Relaxed structures from a DFT study of a Si dangling bond (backed by two O and one Ge) near the interface of SiO2 on Ge(001)

They can include metastable forms and reference structures, such as a clean host or a free molecule. Learned potentials proposed many of the starting structures, and made any amorphous part.

A reaction's end (Ge96H5O72Si30, net moment 1 μB), relaxed in r2SCAN:
203
Lattice="11.3532 0 0 0 11.3532 0 -0.0758 -0.4005 28.642" pbc="T T T"
O 0.048 5.702 0.305
O 5.725 11.212 0.35
Ge 7.061 6.89 0.736
Ge 9.846 10.131 0.778
Ge 10.348 4.383 0.868
Ge 3.683 3.707 1.002
Ge 4.575 10.061 1.042
Ge 6.742 1.134 1.051
Ge 2.051 1.849 1.06
Ge 1.192 6.776 1.137
Ge 8.511 5.482 2.129
Ge 11.228 8.548 2.181
Ge 8.456 -0.023 2.348
Ge 0.114 2.738 2.279
Ge 5.497 2.758 2.336
Ge 5.746 8.348 2.27
Ge 2.907 11.307 2.347
Ge 2.762 5.461 2.426
Ge 7.07 4.143 3.634
Ge 9.859 7.017 3.604
Ge 1.381 9.866 3.641
Ge 9.959 1.368 3.687
Ge 4.26 6.955 3.678
Ge 7.13 9.78 3.742
Ge 4.268 1.291 3.864
Ge 1.37 4.115 3.879
Ge 2.786 8.392 5.049
Ge 8.48 2.74 5.088
Ge 5.67 5.546 5.102
Ge 11.265 5.607 5.119
Ge 8.511 8.36 5.147
Ge 11.332 11.25 5.107
Ge 2.812 2.692 5.241
Ge 5.69 11.188 5.18
Ge 9.862 4.176 6.539
Ge 1.38 6.997 6.532
Ge 4.194 9.786 6.532
Ge 9.929 9.808 6.541
Ge 1.365 1.28 6.593
Ge 7.105 1.298 6.554
Ge 4.258 4.144 6.572
Ge 7.058 6.962 6.551
Ge 11.287 2.736 7.943
Ge 2.79 5.551 7.946
Ge 5.611 8.366 7.941
Ge 5.652 2.695 7.973
Ge 8.454 5.552 7.989
Ge 11.318 8.389 7.981
Ge 2.782 11.197 7.974
Ge 8.491 11.208 7.956
Ge 4.211 1.267 9.382
Ge 9.891 1.302 9.356
Ge 1.373 4.125 9.38
Ge 7.053 4.122 9.408
Ge 4.207 6.959 9.377
Ge 9.882 6.968 9.409
Ge 1.366 9.808 9.417
Ge 7.03 9.791 9.356
Ge 11.281 -0.095 10.794
Ge 2.774 2.67 10.797
Ge 8.468 2.673 10.791
Ge 5.607 5.531 10.803
Ge 11.3 5.524 10.807
Ge 2.8 8.378 10.792
Ge 8.42 8.382 10.8
Ge 5.61 11.182 10.793
Ge 7.042 1.243 12.194
Ge 4.207 4.083 12.209
Ge 9.896 4.062 12.217
Ge 1.381 6.972 12.191
Ge 7 6.968 12.242
Ge 9.815 9.867 12.182
Ge 1.352 1.277 12.262
Ge 4.194 9.781 12.251
Ge 11.286 8.473 13.498
Ge 5.641 2.635 13.609
Ge 2.792 5.513 13.591
Ge 8.435 5.482 13.556
Ge 2.735 -0.189 13.67
Ge 8.389 -0.142 13.702
Ge 11.28 2.658 13.714
Ge 5.563 8.359 13.714
Ge 9.903 6.968 14.802
Ge 4.164 1.256 15.032
Ge 7.073 4.052 15.014
Ge 1.322 4.196 15.063
Ge 4.124 6.931 15.118
Ge 1.335 9.734 15.112
Ge 9.833 1.239 15.163
Ge 6.96 9.78 15.165
Ge 0.354 6.161 16.201
Ge 3.028 2.99 16.295
Ge 8.678 8.432 16.274
Ge 8.784 3.031 16.436
Ge 5.47 5.283 16.351
Ge 2.212 7.825 16.358
Ge 5.496 -0.119 16.542
Ge 10.991 10.869 16.496
H 9.87 4.093 16.602
O 4.219 4.158 16.911
O 9.957 9.485 16.868
O 6.559 1.001 17.416
O 2.429 2.33 17.845
O 6.404 5.673 17.833
O 10.838 6.044 17.768
O 8.235 7.626 17.782
H 2.489 8.155 17.824
O 4.539 10.435 17.844
O 8.369 2.685 18.14
O 5.665 8.098 18.139
O 11.265 -0.032 18.207
Si 6.893 7.08 18.469
Si 7.024 1.946 18.641
O 1.238 4.496 18.78
Si 5.116 9.386 18.936
O 5.902 3.024 19.043
Si 2.216 3.267 19.134
Si 0.12 5.584 19.171
O 8.897 10.571 19.308
Si 10.499 10.742 19.509
O 3.558 3.953 19.689
O 6.343 10.01 19.762
O 0.78 6.873 19.913
O 11.014 9.268 19.94
O 7.264 1.104 19.999
O 4.005 8.876 19.986
O 10.356 4.917 20.118
O 7.211 7.045 20.085
Si 5.062 3.758 20.18
Si 7.596 10.897 20.199
O 1.628 2.38 20.359
O 5.566 5.227 20.561
O 10.768 0.418 20.735
Si 0.455 8.188 20.789
Si 6.851 5.924 21.202
O 9.497 2.676 21.287
O 8.053 4.862 21.348
Si 9.552 4.29 21.352
Si 3.357 8.397 21.372
O 1.813 8.873 21.358
O 3.325 6.775 21.531
O 5.084 2.962 21.596
O 1.66 4.526 21.841
O 7.862 10.612 21.766
Si 10.401 1.468 21.891
Si 1.609 2.878 21.899
O 11.013 7.673 22.128
Si 2.635 5.665 22.493
O 0.336 2.168 22.568
O 4.146 9.085 22.612
O 10.321 4.701 22.738
O 6.467 6.457 22.706
O 2.857 2.417 22.804
Si 4.23 3.261 22.938
Si 8.168 0.05 23.136
O 9.655 0.663 23.086
O 3.841 4.825 23.188
O 7.16 1.289 23.367
O 1.688 6.509 23.521
O 4.845 0.151 23.564
Si 0.332 7.389 23.569
Si 4.327 10.022 23.914
Si 5.799 1.274 24.229
O 5.091 2.719 24.174
Si 9.878 5.163 24.207
O 8.298 5.356 24.167
Si 7.023 6.324 24.231
O 0.605 8.809 24.284
O 7.965 10.337 24.338
O 10.587 6.622 24.524
O 2.882 10.214 24.612
O 7.528 7.787 24.704
O 5.465 9.388 24.897
Si 7.06 9.271 25.141
Si 1.649 9.477 25.316
O 10.242 4.146 25.404
O 6.103 5.689 25.42
O 6.133 0.974 25.79
H 10.009 7.619 25.809
O 8.345 2.405 26.038
H 10.47 9.112 26.199
O 0.705 10.471 26.211
O 2.251 8.311 26.253
O 9.933 8.347 26.5
Si 9.235 3.651 26.586
O 7.492 9.437 26.711
Si 6.931 2.011 26.753
Si 6.551 4.932 26.812
O 6.049 3.386 26.853
O 8.185 4.867 26.914
Si 8.575 8.706 27.651
Si 0.808 10.83 27.816
O 9.997 3.218 27.927
Si 2.503 8.356 27.852
O 1.665 0.819 28.028
O 5.979 5.692 28.128
O 7.304 1.415 28.188
H 3.944 3.677 28.208
O 8.114 7.303 28.212
O 3.997 8.847 28.173
O 2.15 6.913 28.435
O 10.715 -0.374 28.506
O 1.489 9.492 28.471

A reaction's end (Ge96H5O72Si30, net moment 1 μB), relaxed in r2SCAN:
203
Lattice="11.3532 0 0 0 11.3532 0 -0.0758 -0.4005 28.642" pbc="T T T"
Ge 3.072 3.979 0.429
O 11.284 5.767 0.425
O 5.633 11.269 0.373
Ge 9.741 10.167 0.67
Ge 6.939 6.872 0.788
Ge 10.248 4.412 0.909
Ge 1.962 1.873 1.025
Ge 4.485 10.093 1.026
Ge 6.629 1.203 1.075
Ge 1.09 6.851 1.216
Ge 8.408 5.481 2.191
Ge 11.118 8.649 2.19
Ge 8.395 -0.011 2.321
Ge 0.035 2.738 2.283
Ge 5.648 8.371 2.275
Ge 2.858 0.013 2.352
Ge 5.443 2.838 2.431
Ge 2.714 5.45 2.375
Ge 9.802 7.048 3.599
Ge 1.333 9.89 3.635
Ge 9.894 1.36 3.687
Ge 7.061 4.112 3.725
Ge 4.206 6.935 3.662
Ge 7.07 9.797 3.721
Ge 4.226 1.32 3.883
Ge 1.331 4.113 3.851
Ge 2.752 8.403 5.043
Ge 5.644 5.561 5.122
Ge 11.236 5.63 5.097
Ge 8.46 8.385 5.148
Ge 11.302 11.272 5.118
Ge 8.494 2.736 5.158
Ge 5.656 11.196 5.19
Ge 2.762 2.711 5.254
Ge 1.34 7.011 6.523
Ge 4.164 9.788 6.535
Ge 9.888 9.827 6.536
Ge 1.327 1.301 6.608
Ge 7.069 1.302 6.567
Ge 4.218 4.162 6.574
Ge 9.868 4.202 6.559
Ge 7.024 6.988 6.56
Ge 5.629 2.723 7.981
Ge 11.282 2.767 7.972
Ge 2.769 5.584 7.954
Ge 8.438 5.579 7.988
Ge 5.593 8.389 7.958
Ge 11.295 8.418 7.979
Ge 2.76 11.217 7.974
Ge 8.473 11.23 7.975
Ge 4.193 1.285 9.382
Ge 9.876 1.331 9.365
Ge 7.041 4.145 9.406
Ge 1.368 4.154 9.396
Ge 4.19 6.983 9.387
Ge 9.865 6.991 9.407
Ge 1.347 9.831 9.417
Ge 7.014 9.81 9.368
Ge 5.605 -0.138 10.801
Ge 11.278 -0.061 10.802
Ge 2.779 2.702 10.808
Ge 8.46 2.706 10.798
Ge 5.604 5.556 10.806
Ge 11.298 5.563 10.816
Ge 2.79 8.41 10.796
Ge 8.423 8.416 10.811
Ge 7.044 1.269 12.197
Ge 4.214 4.107 12.216
Ge 9.893 4.095 12.216
Ge 1.38 7.008 12.198
Ge 7 6.99 12.237
Ge 9.817 9.901 12.191
Ge 1.353 1.306 12.266
Ge 4.187 9.812 12.251
Ge 11.294 8.514 13.508
Ge 5.652 2.661 13.612
Ge 2.799 5.546 13.588
Ge 8.444 5.52 13.565
Ge 2.746 -0.149 13.684
Ge 8.398 -0.104 13.712
Ge 11.288 2.702 13.716
Ge 5.569 8.389 13.704
Ge 9.918 7.003 14.805
Ge 4.188 1.284 15.046
Ge 7.079 4.077 15.009
Ge 1.338 4.229 15.063
Ge 4.131 6.962 15.11
Ge 1.338 9.776 15.124
Ge 9.841 1.285 15.168
Ge 6.966 9.798 15.153
Ge 0.371 6.193 16.199
Ge 3.045 3.02 16.296
Ge 5.48 5.313 16.337
Ge 8.693 8.468 16.269
Ge 8.792 3.074 16.445
Ge 2.226 7.863 16.36
Ge 5.523 -0.109 16.547
Ge 11.003 10.927 16.518
H 9.874 4.14 16.61
O 9.958 9.544 16.841
O 4.216 4.208 16.914
O 6.643 0.975 17.388
O 2.435 2.323 17.819
O 6.458 5.695 17.782
O 10.854 6.051 17.754
O 8.272 7.656 17.773
H 2.515 8.184 17.823
O 4.573 10.445 17.846
O 8.372 2.715 18.14
O 5.705 8.115 18.116
O 11.253 0.01 18.229
Si 6.93 7.095 18.451
Si 7.047 1.93 18.632
O 1.275 4.507 18.718
Si 5.148 9.387 18.94
O 5.872 2.962 18.996
Si 2.201 3.251 19.117
Si 0.147 5.573 19.153
O 8.921 10.546 19.353
Si 10.524 10.724 19.534
O 3.552 3.876 19.713
O 6.367 10.01 19.772
O 0.82 6.855 19.883
O 11.072 9.241 19.871
O 7.293 1.098 19.989
O 4.035 8.853 19.969
O 10.392 4.878 20.085
O 7.244 7.028 20.058
Si 5.075 3.721 20.154
Si 7.617 10.892 20.235
O 1.542 2.387 20.315
O 5.589 5.206 20.441
O 10.806 0.345 20.794
Si 0.491 8.172 20.763
Si 6.865 5.872 21.138
O 9.533 2.62 21.223
Si 9.566 4.235 21.304
O 8.064 4.801 21.257
O 1.848 8.86 21.324
Si 3.388 8.374 21.363
O 3.349 6.749 21.497
O 5.162 2.978 21.594
O 1.656 4.518 21.817
O 7.856 10.626 21.804
Si 10.417 1.438 21.909
Si 1.598 2.872 21.865
O 11.033 7.659 22.079
Si 2.64 5.655 22.47
O 0.351 2.152 22.574
O 6.455 6.368 22.637
O 4.184 9.056 22.596
O 2.888 2.387 22.689
O 10.307 4.621 22.703
Si 4.244 3.241 22.904
O 9.641 0.682 23.113
Si 8.161 0.051 23.189
O 3.836 4.797 23.16
O 7.14 1.283 23.411
O 1.708 6.519 23.482
Si 0.332 7.383 23.541
O 4.84 0.1 23.613
Si 4.341 9.953 23.938
O 8.29 5.299 24.116
O 5.046 2.683 24.17
Si 9.879 5.128 24.166
Si 7.041 6.302 24.155
O 0.604 8.81 24.223
Si 5.771 1.246 24.262
O 10.606 6.562 24.439
O 7.952 10.354 24.397
O 7.574 7.777 24.521
O 2.897 10.104 24.628
O 5.492 9.315 24.896
Si 7.094 9.195 25.129
Si 1.591 9.458 25.314
O 10.219 4.136 25.397
O 6.109 5.741 25.376
O 6.096 1 25.836
H 9.994 7.562 25.933
O 8.312 2.436 26.082
O 0.76 10.558 26.166
O 2.129 8.278 26.283
Si 9.205 3.696 26.591
O 9.969 8.108 26.733
O 7.48 9.191 26.707
Si 6.884 2.063 26.772
O 6.015 3.45 26.821
Si 6.529 4.992 26.776
O 8.162 4.926 26.902
Si 8.666 8.512 27.593
Si 0.721 10.841 27.765
O 9.959 3.286 27.948
Si 2.387 8.379 27.87
O 1.579 0.827 28.026
H 2.035 4.089 27.992
O 5.929 5.758 28.079
O 7.21 1.511 28.24
O 3.89 8.892 28.171
O 10.65 -0.317 28.502
H 4.39 3.427 28.502
O 2.081 6.955 28.53
O 8.105 7.332 28.52
O 1.383 9.521 28.484

A reaction's end (Ge96H5O72Si30, net moment 1 μB), relaxed in r2SCAN:
203
Lattice="11.3532 0 0 0 11.3532 0 -0.0758 -0.4005 28.642" pbc="T T T"
O 8.149 7.864 0.144
O 11.152 6.046 0.194
O 5.706 11.266 0.324
Ge 9.911 10.185 0.696
Ge 10.282 4.55 0.832
Ge 6.866 6.857 0.875
Ge 3.662 3.743 1.027
Ge 4.533 10.133 1.012
Ge 6.71 1.181 1.061
Ge 2.008 1.911 1.07
Ge 1.112 6.877 1.167
Ge 0.061 2.851 2.234
Ge 8.404 5.471 2.18
Ge 11.199 8.647 2.233
Ge 2.862 0.007 2.349
Ge 8.442 -0.025 2.272
Ge 5.593 8.387 2.315
Ge 5.455 2.773 2.379
Ge 2.656 5.471 2.423
Ge 9.906 1.413 3.631
Ge 9.801 7.054 3.594
Ge 7.015 4.133 3.696
Ge 4.133 6.988 3.7
Ge 7.091 9.803 3.706
Ge 1.363 9.921 3.682
Ge 4.218 1.312 3.889
Ge 1.308 4.133 3.906
Ge 11.283 -0.04 5.093
Ge 8.442 2.735 5.105
Ge 5.594 5.58 5.101
Ge 11.204 5.644 5.121
Ge 2.722 8.427 5.099
Ge 8.459 8.394 5.14
Ge 5.663 11.206 5.171
Ge 2.764 2.716 5.259
Ge 9.818 4.195 6.54
Ge 7.005 6.991 6.54
Ge 4.167 9.812 6.541
Ge 9.886 9.848 6.527
Ge 1.316 1.31 6.606
Ge 7.063 1.306 6.566
Ge 4.209 4.174 6.584
Ge 1.314 7.022 6.552
Ge 5.579 8.39 7.948
Ge 5.611 2.718 7.972
Ge 11.249 2.769 7.954
Ge 2.742 5.579 7.955
Ge 8.405 5.576 7.977
Ge 11.263 8.426 7.983
Ge 2.744 11.224 7.974
Ge 8.456 11.228 7.966
Ge 4.174 1.291 9.383
Ge 9.86 1.326 9.361
Ge 7.018 4.14 9.402
Ge 1.336 4.152 9.391
Ge 4.173 6.982 9.378
Ge 9.836 6.992 9.403
Ge 1.33 9.831 9.415
Ge 6.998 9.809 9.363
Ge 5.578 -0.149 10.791
Ge 11.258 -0.068 10.799
Ge 2.743 2.694 10.799
Ge 8.438 2.698 10.79
Ge 5.578 5.548 10.797
Ge 11.261 5.554 10.805
Ge 2.769 8.405 10.787
Ge 8.392 8.408 10.804
Ge 7.021 1.256 12.187
Ge 4.184 4.099 12.205
Ge 9.868 4.087 12.216
Ge 1.354 6.997 12.182
Ge 6.976 6.982 12.231
Ge 4.164 9.805 12.249
Ge 9.793 9.891 12.185
Ge 1.334 1.3 12.269
Ge 11.273 8.502 13.495
Ge 5.622 2.645 13.597
Ge 2.768 5.535 13.576
Ge 8.413 5.509 13.556
Ge 2.724 -0.16 13.683
Ge 8.368 -0.117 13.706
Ge 11.259 2.685 13.71
Ge 5.539 8.37 13.69
Ge 9.901 6.987 14.794
Ge 7.044 4.066 14.995
Ge 4.174 1.268 15.051
Ge 1.312 4.215 15.054
Ge 4.103 6.95 15.098
Ge 1.313 9.767 15.116
Ge 6.937 9.774 15.14
Ge 9.816 1.275 15.165
Ge 0.362 6.189 16.188
Ge 8.676 8.457 16.248
Ge 3.021 3.007 16.285
Ge 5.439 5.293 16.322
Ge 2.208 7.858 16.345
Ge 8.764 3.072 16.426
Ge 10.974 10.911 16.508
Ge 5.511 -0.135 16.552
H 9.833 4.152 16.59
O 4.189 4.188 16.934
O 9.917 9.543 16.857
O 6.685 0.905 17.388
O 8.256 7.632 17.749
O 2.405 2.313 17.814
O 6.426 5.686 17.761
O 10.884 6.086 17.774
H 2.494 8.174 17.812
O 4.575 10.457 17.893
O 8.359 2.718 18.131
O 5.692 8.117 18.115
O 11.246 -0.001 18.22
Si 6.911 7.082 18.422
Si 7.068 1.882 18.617
O 1.342 4.551 18.716
O 5.85 2.864 18.99
Si 5.16 9.383 18.96
Si 2.198 3.244 19.107
Si 0.198 5.597 19.152
O 8.962 10.472 19.406
Si 10.56 10.716 19.542
O 3.556 3.789 19.764
O 6.391 9.989 19.793
O 0.864 6.859 19.928
O 11.171 9.264 19.906
O 7.36 1.07 19.982
O 7.228 7.015 20.033
O 4.067 8.841 20.014
Si 5.094 3.655 20.149
O 10.449 4.875 20.072
Si 7.648 10.862 20.247
O 1.482 2.411 20.299
O 5.618 5.146 20.378
O 10.83 0.362 20.789
Si 0.551 8.179 20.804
Si 6.873 5.835 21.086
O 9.568 2.642 21.245
O 8.109 4.812 21.23
Si 9.611 4.255 21.286
Si 3.45 8.344 21.411
O 1.908 8.832 21.418
O 3.396 6.719 21.538
O 5.228 2.97 21.618
Si 1.614 2.869 21.848
O 1.676 4.513 21.837
O 7.86 10.627 21.83
Si 10.453 1.451 21.907
O 11.061 7.679 22.116
Si 2.664 5.633 22.5
O 0.382 2.156 22.593
O 2.924 2.356 22.627
O 6.433 6.29 22.592
O 4.287 8.986 22.647
O 10.358 4.684 22.68
Si 4.268 3.211 22.899
O 9.681 0.692 23.11
Si 8.204 0.067 23.192
O 3.845 4.758 23.194
O 7.187 1.294 23.452
O 1.722 6.5 23.512
O 4.935 0.041 23.643
Si 0.367 7.395 23.566
Si 4.46 9.892 23.978
Si 9.904 5.143 24.142
O 8.313 5.267 24.086
Si 7.068 6.278 24.081
O 5.037 2.639 24.179
Si 5.81 1.232 24.288
O 7.658 7.76 24.326
O 0.645 8.815 24.268
O 8.049 10.362 24.408
O 10.618 6.59 24.493
O 3.014 10.04 24.666
O 5.629 9.278 24.95
Si 7.245 9.131 25.055
Si 1.676 9.453 25.328
O 10.255 4.162 25.378
O 6.162 5.8 25.354
O 6.122 1.024 25.869
O 8.326 2.475 26.066
H 10.216 7.155 26.102
O 0.874 10.585 26.168
O 2.147 8.25 26.303
Si 9.229 3.722 26.562
O 7.828 8.979 26.577
Si 6.903 2.112 26.78
O 6.05 3.511 26.812
Si 6.569 5.05 26.759
O 8.209 4.978 26.886
O 10.033 7.372 27.06
H 10.414 6.655 27.697
Si 8.765 8.425 27.748
Si 0.843 10.897 27.767
O 10.01 3.337 27.909
Si 2.471 8.399 27.876
O 1.7 0.882 28.038
O 5.98 5.856 28.035
O 3.967 8.928 28.136
O 7.246 1.582 28.247
H 3.963 3.734 28.248
O 10.744 -0.286 28.454
O 2.18 6.978 28.548
O 1.462 9.547 28.475

A reaction's end (Ge96H5O72Si30, net moment 1 μB), relaxed in r2SCAN:
203
Lattice="11.3532 0 0 0 11.3532 0 -0.0758 -0.4005 28.642" pbc="T T T"
O 2.232 7.404 0.053
O 5.693 11.223 0.354
O 0.16 5.612 0.457
Ge 9.69 10.356 0.637
H 11.124 7.99 0.69
Ge 6.985 6.902 0.77
Ge 10.32 4.38 0.886
Ge 3.662 3.67 1.031
Ge 4.511 10.082 1.002
Ge 6.658 1.173 1.072
Ge 2.004 1.853 1.078
Ge 1.226 6.724 1.356
Ge 8.439 5.458 2.122
Ge 10.96 8.693 2.097
Ge 8.378 0.056 2.331
Ge 0.065 2.73 2.299
Ge 5.662 8.356 2.262
Ge 2.871 11.312 2.346
Ge 5.433 2.744 2.381
Ge 2.841 5.376 2.51
Ge 9.798 7.01 3.548
Ge 7.038 4.112 3.647
Ge 1.332 9.82 3.556
Ge 9.916 1.36 3.697
Ge 4.26 6.946 3.717
Ge 7.088 9.793 3.695
Ge 4.214 1.271 3.891
Ge 1.341 4.09 3.895
Ge 2.749 8.384 5.028
Ge 8.465 2.74 5.106
Ge 5.676 5.543 5.123
Ge 11.238 5.632 5.083
Ge 8.474 8.369 5.109
Ge 11.311 11.225 5.072
Ge 5.67 11.181 5.172
Ge 2.773 2.676 5.266
Ge 7.077 1.291 6.548
Ge 9.847 4.197 6.521
Ge 1.348 6.998 6.515
Ge 7.054 6.972 6.548
Ge 4.163 9.78 6.51
Ge 9.898 9.803 6.512
Ge 1.328 1.255 6.588
Ge 4.234 4.142 6.565
Ge 11.271 2.746 7.925
Ge 2.778 5.565 7.936
Ge 5.595 8.373 7.925
Ge 8.482 11.216 7.946
Ge 5.641 2.705 7.97
Ge 8.452 5.57 7.984
Ge 11.302 8.405 7.966
Ge 2.767 11.196 7.965
Ge 9.879 1.317 9.343
Ge 7.017 9.797 9.339
Ge 4.198 1.272 9.367
Ge 1.363 4.132 9.362
Ge 7.049 4.134 9.393
Ge 4.198 6.969 9.365
Ge 9.877 6.979 9.399
Ge 1.354 9.815 9.407
Ge 11.282 -0.071 10.782
Ge 2.776 2.69 10.783
Ge 8.466 2.692 10.781
Ge 5.608 5.546 10.788
Ge 11.308 5.545 10.798
Ge 2.798 8.393 10.78
Ge 8.425 8.407 10.789
Ge 5.612 11.2 10.781
Ge 1.355 1.296 12.248
Ge 7.047 1.258 12.181
Ge 4.212 4.097 12.193
Ge 9.898 4.082 12.2
Ge 1.388 6.992 12.182
Ge 7.005 6.981 12.219
Ge 4.192 9.8 12.234
Ge 9.819 9.892 12.172
Ge 8.449 5.51 13.546
Ge 11.298 8.504 13.485
Ge 5.65 2.651 13.592
Ge 2.804 5.534 13.573
Ge 2.749 -0.159 13.665
Ge 8.402 -0.112 13.696
Ge 11.292 2.691 13.702
Ge 5.575 8.381 13.688
Ge 9.921 6.995 14.785
Ge 4.185 1.276 15.03
Ge 7.078 4.07 14.989
Ge 1.341 4.221 15.049
Ge 4.136 6.953 15.092
Ge 1.338 9.769 15.105
Ge 6.968 9.794 15.14
Ge 9.842 1.279 15.155
Ge 0.377 6.189 16.179
Ge 8.696 8.461 16.249
Ge 3.044 3.013 16.286
Ge 5.48 5.305 16.323
Ge 2.231 7.858 16.338
Ge 8.788 3.069 16.429
Ge 5.521 -0.113 16.533
Ge 11.003 10.919 16.506
H 9.864 4.14 16.595
O 9.959 9.535 16.829
O 4.222 4.196 16.901
O 6.627 0.98 17.378
O 10.864 6.063 17.738
O 8.271 7.646 17.75
O 2.432 2.327 17.813
O 6.453 5.69 17.77
H 2.518 8.178 17.802
O 4.568 10.441 17.829
O 8.368 2.711 18.124
O 5.705 8.114 18.096
O 11.251 0.004 18.217
Si 6.928 7.093 18.432
Si 7.042 1.932 18.622
O 1.284 4.521 18.708
Si 5.144 9.383 18.924
O 5.874 2.969 18.997
Si 2.201 3.259 19.109
Si 0.151 5.584 19.139
O 8.916 10.547 19.339
Si 10.519 10.726 19.525
O 3.553 3.878 19.709
O 6.364 10.009 19.755
O 0.812 6.862 19.885
O 11.063 9.245 19.871
O 7.289 1.097 19.978
O 7.242 7.034 20.039
O 4.033 8.848 19.953
O 10.389 4.883 20.059
Si 5.075 3.727 20.154
Si 7.612 10.891 20.221
O 1.534 2.402 20.306
O 5.586 5.214 20.436
O 10.799 0.352 20.781
Si 0.488 8.181 20.764
Si 6.866 5.882 21.124
O 9.53 2.631 21.201
O 8.065 4.811 21.239
Si 9.567 4.245 21.282
O 1.847 8.871 21.314
Si 3.386 8.381 21.353
O 3.346 6.757 21.496
O 5.162 2.988 21.596
O 1.653 4.529 21.816
O 7.847 10.626 21.791
Si 10.408 1.449 21.893
Si 1.591 2.882 21.857
O 11.037 7.678 22.089
Si 2.637 5.665 22.471
O 0.343 2.159 22.562
O 6.465 6.384 22.623
O 4.182 9.074 22.578
O 2.883 2.395 22.68
O 10.315 4.633 22.676
Si 4.239 3.247 22.904
O 9.621 0.703 23.095
Si 8.15 0.053 23.176
O 3.833 4.804 23.16
O 7.107 1.264 23.411
O 1.71 6.532 23.484
Si 0.329 7.391 23.551
O 4.798 0.097 23.662
Si 4.342 9.928 23.947
Si 9.885 5.125 24.145
O 8.294 5.281 24.091
Si 7.061 6.302 24.137
O 5.033 2.684 24.173
Si 5.748 1.244 24.28
O 0.591 8.809 24.259
O 10.603 6.557 24.437
O 7.97 10.349 24.384
O 7.619 7.766 24.511
O 2.92 10.004 24.684
O 5.52 9.282 24.861
Si 7.118 9.182 25.106
O 10.227 4.122 25.366
O 6.127 5.745 25.358
Si 1.583 9.425 25.364
O 6.089 1.018 25.853
H 10 7.603 25.968
O 8.312 2.444 26.082
O 0.81 10.588 26.191
O 2.035 8.233 26.365
Si 9.221 3.698 26.572
O 9.987 8.179 26.747
O 7.473 9.193 26.689
Si 6.886 2.081 26.783
O 6.029 3.476 26.84
Si 6.556 5.012 26.763
O 8.191 4.941 26.886
Si 8.679 8.592 27.6
Si 0.76 10.899 27.784
O 9.996 3.293 27.918
Si 2.358 8.395 27.937
O 1.669 0.859 28.052
O 5.977 5.816 28.051
O 3.864 8.953 28.134
O 7.22 1.528 28.249
H 3.96 3.675 28.259
O 10.678 -0.182 28.478
O 1.355 9.557 28.532
O 8.159 7.419 28.568
